Relaxed structures: Pd6AgSb

In Pd6AgSb, one Ag atom in 4 was replaced by Li or Cd. All runs used one cell of 32 atoms, in which the atoms and the lattice relaxed.

Pd6AgSb (P4/mmm), relaxed in r2SCAN:
{"group": "P4/mmm", "cell": {"a": 5.593, "c": 4.044}, "sites": [["Ag", "1b", 0, 0, 0.5], ["Pd", "2e", 0, 0.5, 0.5], ["Pd", "4j", 0.2518, 0.2518, 0], ["Sb", "1d", 0.5, 0.5, 0.5]]}

Pd6AgSb (P4/mmm), relaxed in PBEsol:
{"group": "P4/mmm", "cell": {"a": 5.558, "c": 3.992}, "sites": [["Ag", "1b", 0, 0, 0.5], ["Pd", "2e", 0, 0.5, 0.5], ["Pd", "4j", 0.2512, 0.2512, 0], ["Sb", "1d", 0.5, 0.5, 0.5]]}

Pd6AgSb (P4/mmm), relaxed in HSE06:
{"group": "P4/mmm", "cell": {"a": 5.594, "c": 4.039}, "sites": [["Ag", "1b", 0, 0, 0.5], ["Pd", "2e", 0, 0.5, 0.5], ["Pd", "4j", 0.2537, 0.2537, 0], ["Sb", "1d", 0.5, 0.5, 0.5]]}

Li substituting for Ag in Pd6AgSb (P4/mmm), 1 in 4, relaxed in r2SCAN:
{"group": "I4/mmm", "cell": {"a": 11.148, "c": 8.086}, "sites": [["Ag", "2b", 0, 0, 0.5], ["Ag", "4c", 0, 0.5, 0], ["Li", "2a", 0, 0, 0], ["Pd", "8i", 0, 0.2483, 0], ["Pd", "8j", 0, 0.2488, 0.5], ["Pd", "16k", 0.1266, 0.3734, 0.25], ["Pd", "16m", 0.1242, 0.1242, 0.2467], ["Sb", "8h", 0.2492, 0.2492, 0]]}

Li substituting for Ag in Pd6AgSb (P4/mmm), 1 in 4, relaxed in PBEsol:
{"group": "I4/mmm", "cell": {"a": 11.083, "c": 7.98}, "sites": [["Ag", "2b", 0, 0, 0.5], ["Ag", "4c", 0, 0.5, 0], ["Li", "2a", 0, 0, 0], ["Pd", "8i", 0, 0.2487, 0], ["Pd", "8j", 0, 0.2489, 0.5], ["Pd", "16k", 0.1262, 0.3738, 0.25], ["Pd", "16m", 0.124, 0.124, 0.247], ["Sb", "8h", 0.2493, 0.2493, 0]]}

Li substituting for Ag in Pd6AgSb (P4/mmm), 1 in 4, relaxed in HSE06:
{"group": "I4/mmm", "cell": {"a": 11.128, "c": 8.111}, "sites": [["Ag", "2b", 0, 0, 0.5], ["Ag", "4c", 0, 0.5, 0], ["Li", "2a", 0, 0, 0], ["Pd", "8i", 0, 0.2479, 0], ["Pd", "8j", 0, 0.2489, 0.5], ["Pd", "16k", 0.1276, 0.3724, 0.25], ["Pd", "16m", 0.125, 0.125, 0.2468], ["Sb", "8h", 0.2494, 0.2494, 0]]}

Cd substituting for Ag in Pd6AgSb (P4/mmm), 1 in 4, relaxed in r2SCAN:
{"group": "I4/mmm", "cell": {"a": 11.221, "c": 8.066}, "sites": [["Ag", "2b", 0, 0, 0.5], ["Ag", "4c", 0, 0.5, 0], ["Cd", "2a", 0, 0, 0], ["Pd", "8i", 0, 0.2502, 0], ["Pd", "8j", 0, 0.2504, 0.5], ["Pd", "16k", 0.126, 0.374, 0.25], ["Pd", "16m", 0.1259, 0.1259, 0.2499], ["Sb", "8h", 0.2499, 0.2499, 0.5]]}

Cd substituting for Ag in Pd6AgSb (P4/mmm), 1 in 4, relaxed in PBEsol:
{"group": "I4/mmm", "cell": {"a": 11.142, "c": 7.976}, "sites": [["Ag", "2b", 0, 0, 0.5], ["Ag", "4c", 0, 0.5, 0], ["Cd", "2a", 0, 0, 0], ["Pd", "8i", 0, 0.2505, 0], ["Pd", "8j", 0, 0.2504, 0.5], ["Pd", "16k", 0.1255, 0.3745, 0.25], ["Pd", "16m", 0.1257, 0.1257, 0.2502], ["Sb", "8h", 0.25, 0.25, 0]]}

Cd substituting for Ag in Pd6AgSb (P4/mmm), 1 in 4, relaxed in HSE06:
{"group": "I4/mmm", "cell": {"a": 11.239, "c": 8.038}, "sites": [["Ag", "2b", 0, 0, 0.5], ["Ag", "4c", 0, 0.5, 0], ["Cd", "2a", 0, 0, 0], ["Pd", "8i", 0, 0.2499, 0], ["Pd", "8j", 0, 0.2504, 0.5], ["Pd", "16k", 0.1272, 0.3728, 0.25], ["Pd", "16m", 0.1268, 0.1268, 0.2495], ["Sb", "8h", 0.2496, 0.2496, 0.5]]}
